Relaxed structures from a DFT study of N on O's site in amorphous In-Ga oxide (In:Ga = 1:5)

They can include metastable forms and reference structures, such as a clean host or a free molecule. Learned potentials proposed many of the starting structures, and made any amorphous part.

A periodic cell (Ga60In12NO107, charge +1), relaxed in r2SCAN:
180
Lattice="12.9771 0 0 0 12.9771 0 0 0 12.9771" pbc="T T T"
O 6.468 3.294 0.051
O 11.305 5.455 0.132
Ga 11.468 7.37 0.139
Ga 2.707 8.353 0.102
Ga 8.371 9.391 0.122
O 4.15 4.433 0.217
O 12.394 10.067 0.194
N 11.129 2.555 0.302
O 9.697 3.009 0.438
Ga 12.659 4.041 0.518
Ga 5.095 5.955 0.605
In 10.86 11.411 0.573
O 8.384 5.758 0.709
O 2.21 12.696 0.735
O 0.645 2.347 0.937
O 3.401 6.825 0.887
O 9.993 8.154 0.905
O 5.067 12.247 0.936
O 3.898 1.803 1.056
Ga 9.866 4.733 1.095
Ga 2.544 5.206 1.154
In 7.375 12.142 1.216
O 7.488 8.222 1.348
Ga 11.981 1.326 1.538
Ga 5.535 2.562 1.496
O 1.992 9.348 1.521
O 12.664 7.707 1.578
O 9.01 10.653 1.558
O 7.012 1.32 1.671
O 4.796 9.517 1.659
Ga 2.263 2.244 1.839
Ga 8.926 7.084 2.008
Ga 0.075 9.578 1.951
O 10.973 12.815 2.151
O 12.74 4.705 2.28
O 5.672 6.398 2.275
Ga 5.982 8.289 2.323
O 2.74 3.941 2.486
Ga 1.89 12.348 2.486
O 0.4 11.379 2.628
Ga 3.304 9.69 2.733
O 9.823 5.478 2.793
Ga 4.945 12.29 2.8
O 6.079 3.572 2.919
Ga 12.93 6.453 2.855
O 11.329 10.086 3.004
O 6.619 11.561 3.081
O 1.849 6.277 3.169
Ga 9.523 9.768 3.151
O 1.884 1.074 3.282
O 11.975 2.085 3.251
O 3.34 11.46 3.257
O 9.013 2.654 3.546
O 9.06 8.021 3.624
Ga 11.744 11.873 3.601
O 5.035 0.859 3.741
Ga 5.866 5.195 3.695
In 7.1 1.918 3.867
O 0.724 8.736 4.028
O 6.272 8.515 4.093
Ga 10.439 1.737 4.246
In 12.496 3.899 4.216
Ga 2.608 4.824 4.216
O 3.589 8.579 4.163
Ga 2.074 7.589 4.508
O 7.39 5.81 4.577
O 12.311 6.051 4.552
In 9.2 4.619 4.664
O 4.357 5.183 4.734
O 8.885 10.626 4.657
O 10.669 0.014 4.788
Ga 7.275 11.526 4.84
O 1.458 3.548 4.908
Ga 7.698 7.636 4.869
Ga 1.57 1.668 5.037
O 7.606 0.357 5.18
O 12.613 11.495 5.234
O 10.867 3.305 5.379
Ga 4.978 9.062 5.416
Ga 12.91 9.713 5.357
Ga 4.761 1.099 5.543
O 5.821 2.589 5.548
O 5.83 10.722 5.646
O 2.261 6.284 5.801
O 0.047 1.306 5.956
O 11.42 8.736 5.999
O 2.994 1.278 6.107
Ga 11.647 6.879 6.08
O 8.423 3.389 6.18
O 10.11 5.902 6.406
O 8.107 8.437 6.42
Ga 11.544 12.656 6.438
O 5.466 7.653 6.554
O 3.671 9.923 6.58
In 9.413 9.966 6.628
In 4.347 5.952 6.748
Ga 8.285 0.564 6.916
O 5.001 0.023 7.012
Ga 6.782 3.187 6.972
O 0.889 9.66 6.975
O 10.031 1.11 7.104
Ga 10.115 2.965 7.164
O 8.072 11.739 7.198
Ga 4.8 11.214 7.279
O 10.867 11.133 7.385
O 12.8 6.545 7.497
O 5.788 4.588 7.688
Ga 1.572 6.069 7.698
Ga 0.139 1.685 7.755
Ga 2.499 9.27 7.785
O 3.001 4.78 7.924
Ga 3.332 0.769 7.971
O 7.287 1.713 8.034
O 11.939 3.094 8.025
In 6.855 8.347 8.128
O 12.451 12.962 8.102
Ga 9.702 5.868 8.23
O 2.675 7.465 8.177
In 12.156 9.684 8.173
O 9.233 3.988 8.54
O 5.854 10.29 8.503
O 1.774 1.794 8.598
O 8.123 6.668 8.566
O 4.508 1.984 8.738
O 10.803 8.117 8.743
O 3.273 12.032 8.673
Ga 7.421 11.175 8.823
O 8.494 9.689 8.941
Ga 4.006 3.716 9.062
In 6.714 5.443 9.42
O 11.104 5.595 9.509
Ga 12.235 7.079 9.524
O 5.648 7.268 9.481
O 0.389 8.649 9.57
O 2.937 9.504 9.592
Ga 11.917 3.951 9.668
O 0.956 6.105 9.785
Ga 11.89 12.47 9.771
In 6.286 1.37 9.869
Ga 2.062 7.813 10.088
O 11.742 10.647 10.122
O 7.41 12.458 10.116
O 5.486 3.985 10.243
Ga 9.002 3.511 10.344
Ga 2.906 11.204 10.303
Ga 1.558 2.119 10.441
In 9.895 9.07 10.411
O 12.866 0.95 10.6
O 10.387 0.18 10.658
O 10.705 2.996 10.66
O 2.978 3.55 10.698
O 0.432 3.629 10.696
O 8.217 5.097 10.891
O 7.955 2.163 11.007
O 3.206 6.533 10.962
Ga 4.797 7.49 11.044
Ga 1.828 5.029 11.053
O 1.196 11.25 11.149
Ga 8.842 12.359 11.266
O 11.623 8.012 11.39
Ga 0.043 9.637 11.363
O 2.346 0.865 11.511
O 5.079 1.447 11.613
Ga 11.364 1.517 11.623
O 8.4 8.162 11.615
O 4.084 11.624 11.669
O 1.404 8.372 11.845
Ga 4.876 3.308 11.856
O 9.515 10.687 11.904
O 6.02 6.549 12.147
Ga 7.914 6.464 12.078
O 4.275 8.9 12.134
Ga 0.996 12.756 12.248
Ga 3.873 0.329 12.645
O 6.897 10.58 12.783
O 12.247 0.08 12.921
O 8.609 0.258 12.871
Ga 7.906 2.043 12.936
O 1.232 5.012 12.864
Ga 5.059 10.509 12.854

A periodic cell (Ga60In12NO107, charge +1), relaxed in HSE06:
180
Lattice="12.9771 0 0 0 12.9771 0 0 0 12.9771" pbc="T T T"
O 6.476 3.258 0.062
Ga 2.692 8.347 0.115
Ga 8.376 9.387 0.142
O 4.175 4.437 0.174
O 11.299 5.484 0.154
Ga 11.451 7.402 0.175
O 12.424 10.132 0.238
N 11.119 2.577 0.303
O 9.713 3.014 0.443
Ga 12.647 4.056 0.528
Ga 5.084 5.974 0.603
In 10.86 11.424 0.576
O 8.381 5.767 0.695
O 2.201 12.728 0.766
O 0.638 2.359 0.942
O 3.373 6.796 0.875
O 5.069 12.246 0.942
O 3.905 1.809 1.048
Ga 2.565 5.144 1.041
O 9.979 8.166 0.96
Ga 9.856 4.746 1.085
In 7.375 12.127 1.218
O 7.481 8.223 1.367
Ga 11.983 1.343 1.525
Ga 5.551 2.524 1.507
O 1.995 9.333 1.546
O 12.657 7.731 1.606
O 9.017 10.66 1.563
O 7.022 1.296 1.686
O 4.791 9.507 1.673
Ga 2.258 2.228 1.825
Ga 8.906 7.075 2.021
Ga 0.077 9.598 1.97
O 11.017 12.814 2.142
O 12.758 4.729 2.276
O 5.665 6.395 2.269
Ga 5.979 8.289 2.34
O 2.723 3.95 2.429
Ga 1.9 12.355 2.514
Ga 3.304 9.687 2.749
O 0.427 11.373 2.681
O 9.781 5.46 2.791
Ga 4.955 12.282 2.802
O 6.085 3.547 2.919
Ga 12.962 6.47 2.862
O 11.334 10.097 3.01
Ga 9.536 9.753 3.146
O 6.623 11.553 3.081
O 11.961 2.114 3.23
O 1.853 6.302 3.219
O 1.897 1.086 3.29
O 3.352 11.459 3.254
O 9.001 2.638 3.57
O 9.049 8.016 3.633
Ga 11.755 11.873 3.609
O 5.044 0.847 3.746
Ga 5.88 5.179 3.668
In 7.105 1.889 3.872
O 6.26 8.484 4.11
O 0.733 8.734 4.092
Ga 10.451 1.746 4.241
In 12.499 3.909 4.199
Ga 2.617 4.824 4.154
O 3.589 8.592 4.185
O 12.295 6.045 4.535
O 7.388 5.798 4.571
Ga 2.087 7.596 4.553
In 9.193 4.601 4.657
O 4.362 5.147 4.695
O 8.889 10.603 4.656
O 10.684 0.027 4.774
Ga 7.28 11.497 4.838
O 1.466 3.567 4.865
Ga 7.697 7.623 4.876
Ga 1.59 1.694 5.041
O 7.599 0.327 5.184
O 12.59 11.492 5.255
O 10.876 3.309 5.366
Ga 4.975 9.043 5.438
Ga 12.9 9.717 5.396
Ga 4.767 1.098 5.543
O 5.852 2.565 5.549
O 5.834 10.7 5.646
O 2.319 6.298 5.835
O 0.073 1.322 5.95
Ga 11.63 6.887 6.044
O 11.397 8.732 5.971
O 3.011 1.308 6.11
O 8.445 3.392 6.19
O 10.105 5.901 6.388
O 8.096 8.435 6.425
Ga 11.514 12.646 6.44
O 5.454 7.632 6.574
O 3.673 9.923 6.601
In 9.439 9.925 6.608
In 4.397 5.89 6.695
Ga 8.28 0.528 6.915
O 4.981 0.007 7.002
Ga 6.808 3.165 6.973
O 0.869 9.702 7.02
O 10.02 1.091 7.083
Ga 10.123 2.94 7.149
O 8.085 11.709 7.208
Ga 4.821 11.202 7.274
O 12.834 6.562 7.434
O 10.848 11.123 7.378
Ga 0.14 1.675 7.745
O 5.835 4.58 7.669
Ga 1.627 6.088 7.687
Ga 2.49 9.303 7.808
O 3.054 4.796 7.922
Ga 3.338 0.764 7.971
O 7.29 1.685 8.029
O 11.921 3.069 8.02
In 6.859 8.34 8.134
O 12.424 12.966 8.094
Ga 9.664 5.814 8.193
O 2.65 7.511 8.21
In 12.166 9.764 8.234
O 9.238 3.956 8.54
O 8.111 6.643 8.54
O 5.87 10.284 8.497
O 1.772 1.777 8.593
O 4.522 1.975 8.738
O 10.827 8.178 8.73
O 3.27 12.045 8.698
Ga 7.442 11.149 8.832
O 8.486 9.657 8.982
Ga 3.994 3.695 9.072
Ga 12.274 7.056 9.297
In 6.691 5.452 9.411
O 11.11 5.611 9.433
O 5.673 7.285 9.511
Ga 11.894 3.953 9.644
O 0.359 8.625 9.588
O 2.907 9.53 9.614
O 0.962 6.081 9.707
Ga 11.881 12.511 9.78
In 6.294 1.342 9.862
Ga 2.039 7.832 10.095
O 11.762 10.697 10.138
O 7.424 12.447 10.112
O 5.467 4.005 10.238
Ga 8.985 3.516 10.345
Ga 2.889 11.223 10.323
Ga 1.544 2.11 10.432
In 9.907 9.049 10.431
O 12.847 0.984 10.577
O 0.42 3.628 10.643
O 10.376 0.215 10.664
O 10.692 3.039 10.681
O 2.952 3.543 10.672
O 8.192 5.105 10.875
O 7.939 2.172 11.005
Ga 1.799 5.016 10.994
O 3.18 6.546 10.954
Ga 4.773 7.493 11.045
O 1.194 11.248 11.186
Ga 8.852 12.358 11.269
Ga 0.012 9.623 11.403
O 2.322 0.869 11.53
O 11.588 8.135 11.478
O 5.073 1.442 11.592
Ga 11.368 1.547 11.62
O 8.419 8.159 11.644
O 4.072 11.625 11.692
Ga 4.919 3.296 11.851
O 1.393 8.375 11.857
O 9.523 10.701 11.914
Ga 7.897 6.469 12.071
O 6.008 6.566 12.152
O 4.263 8.894 12.154
Ga 0.995 12.744 12.28
Ga 3.868 0.333 12.644
O 1.214 4.988 12.808
O 6.892 10.569 12.804
O 12.24 0.107 12.899
O 8.587 0.253 12.869
Ga 7.915 2.029 12.936
Ga 5.054 10.505 12.866

A periodic cell (Ga60In12NO107, net moment 1 μB), relaxed in r2SCAN:
180
Lattice="12.9771 0 0 0 12.9771 0 0 0 12.9771" pbc="T T T"
Ga 7.936 2.017 0.04
O 6.477 3.229 0.043
Ga 11.454 7.254 0.139
Ga 2.654 8.195 0.111
Ga 8.34 9.332 0.124
O 12.368 9.987 0.13
O 4.176 4.337 0.168
O 11.25 5.34 0.16
N 11.908 2.422 0.259
Ga 12.832 4.112 0.427
In 10.855 11.38 0.476
O 1.541 3.096 0.67
Ga 4.989 5.92 0.651
O 2.208 12.675 0.686
O 8.381 5.682 0.758
O 9.462 2.77 0.927
Ga 2.475 4.849 0.949
O 3.277 6.642 0.865
O 9.996 8.076 0.899
O 5.051 12.184 0.877
Ga 9.82 4.572 1.121
O 4.025 1.657 1.171
In 7.345 12.076 1.162
O 7.493 8.147 1.364
Ga 5.587 2.557 1.514
O 12.659 7.678 1.545
O 1.979 9.304 1.483
O 8.992 10.592 1.507
O 7.006 1.243 1.715
Ga 10.939 1.682 1.725
O 4.776 9.47 1.657
Ga 0.065 9.553 1.876
Ga 2.506 2.321 1.989
Ga 8.959 7.006 2.03
O 10.785 12.839 2.022
O 12.881 4.7 2.236
O 5.603 6.387 2.301
Ga 5.974 8.254 2.324
O 0.319 11.447 2.406
Ga 1.825 12.404 2.439
O 3.072 4.011 2.598
Ga 3.274 9.694 2.704
Ga 4.887 12.331 2.723
O 9.848 5.399 2.808
Ga 0.056 6.452 2.819
O 6.157 3.578 2.924
O 11.325 10.117 2.945
O 6.533 11.521 3.017
Ga 9.532 9.741 3.102
O 1.882 6.312 3.241
O 3.277 11.486 3.183
O 1.818 1.124 3.264
O 11.668 2.166 3.337
Ga 11.749 11.924 3.451
O 9.098 8.003 3.619
O 5.006 0.845 3.746
Ga 5.847 5.186 3.718
O 9.01 2.568 3.84
In 7.091 1.871 3.855
O 0.758 8.755 3.958
O 6.295 8.551 4.084
In 12.436 3.942 4.154
Ga 2.651 4.865 4.228
O 3.595 8.627 4.169
O 7.395 5.859 4.524
O 12.286 6.07 4.478
Ga 2.094 7.616 4.529
O 8.85 10.63 4.582
In 9.185 4.653 4.688
Ga 7.218 11.486 4.73
Ga 10.396 1.733 4.755
O 1.421 3.572 4.842
O 4.398 5.199 4.831
O 10.809 12.895 4.784
Ga 7.719 7.663 4.863
O 12.85 11.473 5.034
Ga 1.562 1.72 5.057
O 7.529 0.284 5.17
Ga 12.936 9.683 5.301
Ga 4.997 9.076 5.41
Ga 4.77 1.084 5.542
O 10.905 3.497 5.516
O 5.847 2.564 5.552
O 5.875 10.708 5.69
O 2.27 6.31 5.823
O 0.054 1.278 5.989
Ga 11.669 6.846 6.036
O 11.468 8.706 5.961
O 3 1.279 6.084
O 8.368 3.687 6.324
Ga 11.873 12.481 6.295
O 8.126 8.477 6.415
O 10.106 5.977 6.459
O 5.488 7.685 6.568
O 3.685 9.942 6.568
In 9.372 10.063 6.571
O 9.892 1.362 6.704
In 4.314 6.024 6.809
Ga 8.223 0.59 6.875
O 0.894 9.631 6.938
O 5.016 0.021 7.009
Ga 6.743 3.232 6.982
Ga 10.043 3.155 7.235
O 11 11.04 7.205
Ga 4.803 11.218 7.308
O 8.193 11.8 7.304
O 12.797 6.527 7.461
O 5.714 4.59 7.744
Ga 1.555 6.056 7.703
Ga 2.504 9.256 7.74
Ga 0.078 1.639 7.839
O 2.985 4.772 7.924
Ga 3.333 0.778 7.957
O 7.304 1.751 8.026
O 11.841 3.002 8.14
O 2.708 7.454 8.135
In 6.876 8.35 8.137
In 12.119 9.521 8.1
O 12.424 12.887 8.051
Ga 9.795 6.04 8.301
O 5.881 10.301 8.515
O 1.78 1.783 8.552
O 8.135 6.688 8.588
O 3.292 12.025 8.641
O 4.525 1.978 8.714
O 9.255 4.053 8.684
O 10.76 7.97 8.773
O 8.516 9.69 8.943
Ga 7.442 11.181 8.863
Ga 4.067 3.731 9.023
In 6.778 5.418 9.43
O 5.692 7.246 9.505
O 0.378 8.616 9.545
O 2.953 9.488 9.539
O 11.153 5.551 9.583
Ga 12.257 7.032 9.645
O 0.994 6.111 9.716
Ga 11.885 3.881 9.766
Ga 11.893 12.407 9.759
In 6.309 1.399 9.874
O 11.7 10.569 10.046
Ga 2.101 7.81 10.054
O 7.386 12.472 10.14
O 5.571 3.904 10.229
Ga 2.914 11.179 10.258
O 12.861 1.015 10.362
Ga 1.602 2.111 10.413
Ga 9.023 3.51 10.448
In 9.883 9.041 10.424
O 10.37 0.225 10.525
O 3.019 3.547 10.654
O 0.488 3.625 10.656
O 10.713 3.03 10.922
O 3.241 6.508 10.888
Ga 1.85 5.035 10.986
O 8.21 5.093 10.963
O 1.188 11.192 11.048
O 7.983 2.134 11.057
Ga 4.822 7.446 11.062
Ga 8.876 12.401 11.226
Ga 0.047 9.601 11.319
O 2.317 0.785 11.45
O 11.619 7.921 11.384
O 5.046 1.403 11.587
Ga 11.521 1.434 11.61
O 8.385 8.115 11.629
O 4.063 11.567 11.645
Ga 4.917 3.256 11.831
O 1.425 8.363 11.787
O 9.486 10.682 11.848
Ga 7.873 6.434 12.164
O 5.985 6.503 12.215
O 4.236 8.818 12.158
Ga 1.009 12.634 12.221
O 12.175 12.779 12.529
Ga 3.861 0.289 12.619
O 1.128 5.379 12.69
Ga 5.013 10.433 12.842
O 6.855 10.489 12.77
O 8.605 0.209 12.869

A periodic cell (Ga60In12NO107, net moment 1 μB), relaxed in HSE06:
180
Lattice="12.9771 0 0 0 12.9771 0 0 0 12.9771" pbc="T T T"
Ga 7.94 2.014 0.039
O 6.479 3.21 0.056
O 4.184 4.342 0.148
Ga 2.651 8.194 0.112
Ga 8.334 9.329 0.139
O 12.365 9.997 0.125
O 11.247 5.341 0.186
Ga 11.446 7.252 0.157
N 11.906 2.431 0.251
Ga 12.832 4.12 0.444
In 10.859 11.385 0.467
Ga 4.978 5.926 0.649
O 1.535 3.095 0.681
O 8.389 5.689 0.745
O 2.199 12.696 0.681
O 9.463 2.767 0.925
Ga 2.482 4.829 0.922
O 3.265 6.632 0.857
O 9.995 8.074 0.921
O 5.052 12.187 0.874
Ga 9.81 4.571 1.128
O 4.03 1.661 1.163
In 7.341 12.07 1.16
O 7.493 8.15 1.381
Ga 5.597 2.536 1.525
O 1.978 9.29 1.496
O 8.994 10.595 1.501
O 12.656 7.682 1.558
O 7.011 1.233 1.728
Ga 10.944 1.678 1.716
O 4.776 9.463 1.663
Ga 0.063 9.558 1.862
Ga 2.511 2.318 1.983
Ga 8.954 7.002 2.035
O 10.801 12.837 2.011
O 12.888 4.713 2.242
O 5.599 6.384 2.297
Ga 5.972 8.251 2.335
O 0.328 11.439 2.416
Ga 1.826 12.406 2.428
O 3.076 4.009 2.579
Ga 3.275 9.693 2.707
Ga 4.889 12.331 2.717
O 9.812 5.391 2.813
Ga 0.069 6.461 2.833
O 6.155 3.564 2.93
O 11.322 10.121 2.928
O 6.532 11.523 3.008
Ga 9.534 9.738 3.091
O 3.279 11.488 3.16
O 1.828 1.122 3.258
O 11.65 2.186 3.324
O 1.889 6.311 3.261
Ga 11.752 11.913 3.448
O 9.091 8.008 3.619
O 5.011 0.836 3.747
Ga 5.858 5.181 3.706
In 7.093 1.859 3.859
O 8.995 2.567 3.86
O 0.766 8.732 3.997
In 12.437 3.944 4.147
O 6.287 8.53 4.096
Ga 2.66 4.855 4.206
O 3.596 8.642 4.178
O 7.397 5.859 4.524
O 12.28 6.059 4.473
Ga 2.114 7.612 4.543
O 8.845 10.627 4.572
Ga 10.395 1.737 4.748
In 9.181 4.645 4.693
Ga 7.21 11.477 4.72
O 1.423 3.57 4.816
O 4.405 5.176 4.814
O 10.831 12.905 4.774
Ga 7.723 7.663 4.865
O 12.835 11.451 5.032
Ga 1.573 1.723 5.051
O 7.524 0.269 5.168
Ga 12.945 9.67 5.327
Ga 4.996 9.067 5.426
Ga 4.773 1.088 5.539
O 10.908 3.495 5.504
O 5.869 2.549 5.554
O 5.87 10.703 5.681
O 2.309 6.319 5.838
O 0.078 1.264 5.983
Ga 11.682 6.83 6.04
O 11.485 8.686 5.977
O 3.011 1.303 6.081
O 8.375 3.7 6.334
Ga 11.875 12.464 6.287
O 8.118 8.495 6.413
O 10.116 5.972 6.462
O 5.474 7.676 6.587
O 3.686 9.939 6.583
In 9.366 10.073 6.555
O 9.877 1.367 6.684
In 4.334 5.991 6.78
Ga 8.221 0.583 6.868
O 5 0.016 6.997
Ga 6.755 3.227 6.982
O 0.884 9.663 6.971
Ga 10.049 3.151 7.225
O 11.002 11.016 7.189
Ga 4.805 11.216 7.304
O 8.208 11.796 7.313
O 12.813 6.506 7.447
O 5.731 4.586 7.738
Ga 1.569 6.075 7.705
Ga 0.078 1.632 7.822
Ga 2.495 9.274 7.755
O 3.009 4.797 7.935
Ga 3.342 0.782 7.953
O 7.299 1.74 8.021
O 12.382 12.902 8.041
O 11.841 2.991 8.128
In 6.883 8.347 8.138
In 12.107 9.505 8.109
O 2.682 7.481 8.159
Ga 9.793 6.028 8.297
O 1.775 1.765 8.545
O 5.894 10.302 8.497
O 8.129 6.673 8.562
O 3.301 12.036 8.649
O 4.531 1.981 8.719
O 9.275 4.045 8.681
O 10.762 7.974 8.801
Ga 7.448 11.174 8.863
Ga 4.063 3.73 9.032
O 8.506 9.68 8.966
In 6.766 5.431 9.421
O 5.723 7.266 9.534
O 11.155 5.55 9.572
O 0.359 8.621 9.566
O 2.936 9.505 9.551
Ga 11.875 3.877 9.747
O 0.982 6.124 9.726
Ga 12.244 7.037 9.689
Ga 11.878 12.413 9.75
In 6.316 1.392 9.87
O 11.702 10.58 10.044
Ga 2.089 7.819 10.058
O 7.395 12.472 10.13
O 5.556 3.933 10.232
Ga 2.912 11.193 10.262
O 12.861 0.997 10.364
Ga 1.602 2.115 10.397
Ga 9.02 3.518 10.442
In 9.881 9.045 10.436
O 10.367 0.225 10.536
O 0.481 3.619 10.623
O 3 3.554 10.635
O 10.709 3.029 10.911
O 8.196 5.102 10.945
O 3.234 6.525 10.889
Ga 1.837 5.033 10.97
O 7.97 2.153 11.054
Ga 4.816 7.45 11.068
O 1.193 11.205 11.058
Ga 8.873 12.4 11.227
Ga 0.055 9.619 11.316
O 11.604 7.912 11.404
O 2.313 0.801 11.45
O 5.045 1.41 11.572
Ga 11.525 1.439 11.599
O 8.402 8.117 11.65
O 4.06 11.573 11.651
Ga 4.946 3.258 11.833
O 1.422 8.376 11.793
O 9.491 10.692 11.85
Ga 7.867 6.435 12.157
O 5.981 6.519 12.229
O 4.234 8.822 12.169
Ga 1.003 12.654 12.212
O 12.174 12.794 12.539
Ga 3.858 0.297 12.611
O 1.129 5.358 12.677
Ga 5.011 10.436 12.845
O 6.852 10.487 12.782
O 8.573 0.208 12.86

A periodic cell (Ga60In12NO107, charge -1), relaxed in r2SCAN:
180
Lattice="12.9771 0 0 0 12.9771 0 0 0 12.9771" pbc="T T T"
O 6.479 3.215 0.036
Ga 7.956 2.031 0.059
Ga 11.462 7.223 0.128
Ga 2.654 8.194 0.112
Ga 8.342 9.333 0.123
N 12.126 2.247 0.244
O 4.216 4.333 0.215
O 11.266 5.33 0.162
O 12.381 9.968 0.152
Ga 12.862 3.971 0.406
In 10.864 11.369 0.425
O 1.672 3.136 0.683
O 8.398 5.674 0.747
Ga 5.008 5.929 0.662
O 2.199 12.655 0.704
O 3.291 6.643 0.859
O 10.009 8.072 0.891
O 5.041 12.179 0.873
O 9.446 2.761 0.952
Ga 2.489 4.854 0.975
Ga 9.847 4.544 1.102
O 4.033 1.623 1.221
In 7.342 12.076 1.161
O 7.501 8.141 1.361
Ga 5.584 2.567 1.509
O 12.661 7.656 1.546
O 1.983 9.293 1.486
O 9.003 10.59 1.5
Ga 11.075 1.68 1.632
O 6.984 1.236 1.734
O 4.775 9.465 1.658
Ga 0.066 9.529 1.906
Ga 2.53 2.332 2.047
Ga 8.98 6.99 2.019
O 10.87 12.818 1.955
O 12.893 4.634 2.222
O 5.607 6.396 2.315
Ga 5.985 8.261 2.325
O 0.33 11.433 2.406
Ga 1.818 12.415 2.469
O 3.11 4.013 2.656
Ga 3.274 9.696 2.707
Ga 4.88 12.35 2.716
O 9.854 5.39 2.799
Ga 0.048 6.387 2.777
O 6.15 3.584 2.925
O 11.337 10.101 2.981
O 6.521 11.522 3.011
Ga 9.541 9.734 3.092
O 1.874 6.292 3.227
O 3.28 11.487 3.184
O 1.81 1.125 3.308
O 11.646 2.147 3.33
Ga 11.758 11.925 3.443
O 9.099 7.997 3.609
Ga 5.835 5.185 3.729
O 4.995 0.837 3.774
In 7.069 1.868 3.857
O 8.974 2.576 3.869
O 0.771 8.786 3.948
In 12.426 3.915 4.145
O 6.296 8.557 4.086
O 3.59 8.617 4.168
Ga 2.64 4.859 4.266
O 7.39 5.858 4.527
O 12.294 6.054 4.458
Ga 2.074 7.608 4.504
O 8.835 10.625 4.562
Ga 10.375 1.72 4.727
In 9.181 4.643 4.676
Ga 7.208 11.486 4.723
O 10.818 12.89 4.775
O 1.403 3.553 4.872
O 4.399 5.21 4.856
Ga 7.722 7.659 4.853
O 12.871 11.492 5.033
Ga 1.523 1.704 5.128
O 7.522 0.28 5.17
Ga 12.92 9.698 5.291
Ga 4.99 9.08 5.408
O 10.898 3.485 5.508
Ga 4.762 1.085 5.567
O 5.836 2.568 5.563
O 5.866 10.713 5.687
O 2.254 6.3 5.806
O 11.466 8.702 5.929
Ga 11.675 6.849 6.011
O 0.05 1.23 6.105
O 2.994 1.269 6.112
O 8.367 3.7 6.33
Ga 11.901 12.504 6.314
O 10.106 5.988 6.433
O 8.12 8.479 6.405
In 9.373 10.056 6.545
O 5.482 7.699 6.574
O 3.677 9.953 6.562
O 9.887 1.351 6.697
In 4.31 6.038 6.823
Ga 8.22 0.586 6.876
O 0.885 9.632 6.931
O 5.026 0.026 7.031
Ga 6.746 3.239 6.984
O 10.996 11.035 7.145
Ga 10.049 3.142 7.23
Ga 4.795 11.224 7.311
O 8.19 11.794 7.301
O 12.797 6.527 7.444
O 5.716 4.601 7.742
Ga 1.549 6.054 7.7
Ga 2.494 9.255 7.727
O 2.981 4.774 7.927
Ga 3.323 0.787 7.984
Ga 0.029 1.555 8.02
O 7.301 1.753 8.026
O 11.825 2.997 8.14
O 2.717 7.451 8.107
In 6.878 8.362 8.134
In 12.123 9.587 8.116
O 12.421 12.78 8.143
Ga 9.783 6.027 8.27
O 5.876 10.306 8.514
O 1.792 1.786 8.587
O 8.134 6.698 8.572
O 3.294 12.024 8.646
O 4.528 1.991 8.723
O 9.243 4.065 8.668
O 10.771 8.015 8.752
O 8.502 9.691 8.948
Ga 7.438 11.187 8.862
Ga 4.049 3.736 9.042
In 6.773 5.43 9.42
O 11.151 5.583 9.539
O 5.694 7.26 9.508
O 0.394 8.637 9.53
O 2.973 9.478 9.524
Ga 12.256 7.061 9.607
Ga 11.876 3.91 9.748
O 1 6.141 9.709
In 6.304 1.407 9.881
Ga 11.898 12.412 9.937
Ga 2.105 7.816 10.047
O 11.678 10.544 10.076
O 7.363 12.477 10.14
O 5.558 3.929 10.236
O 12.806 1.171 10.255
Ga 2.919 11.165 10.256
Ga 1.586 2.144 10.447
Ga 9.007 3.523 10.436
In 9.889 9.055 10.418
O 10.32 0.31 10.486
O 0.493 3.685 10.629
O 3.018 3.565 10.684
O 10.699 3.116 10.92
O 8.194 5.109 10.949
O 3.248 6.515 10.881
Ga 1.833 5.064 11.009
O 1.208 11.176 11.047
O 7.973 2.147 11.051
Ga 4.826 7.453 11.066
Ga 8.87 12.447 11.212
Ga 0.042 9.588 11.328
O 11.63 7.919 11.377
O 2.275 0.789 11.469
O 5.011 1.415 11.587
Ga 11.517 1.537 11.617
O 8.394 8.123 11.626
O 4.059 11.576 11.643
Ga 4.907 3.27 11.835
O 1.431 8.356 11.783
O 9.466 10.707 11.831
Ga 7.884 6.44 12.165
O 5.992 6.522 12.223
O 4.231 8.828 12.155
O 12.142 12.604 12.178
Ga 1.009 12.611 12.25
Ga 3.845 0.297 12.629
O 1.118 5.364 12.712
Ga 5.008 10.439 12.846
O 6.848 10.482 12.78
O 8.57 0.214 12.865
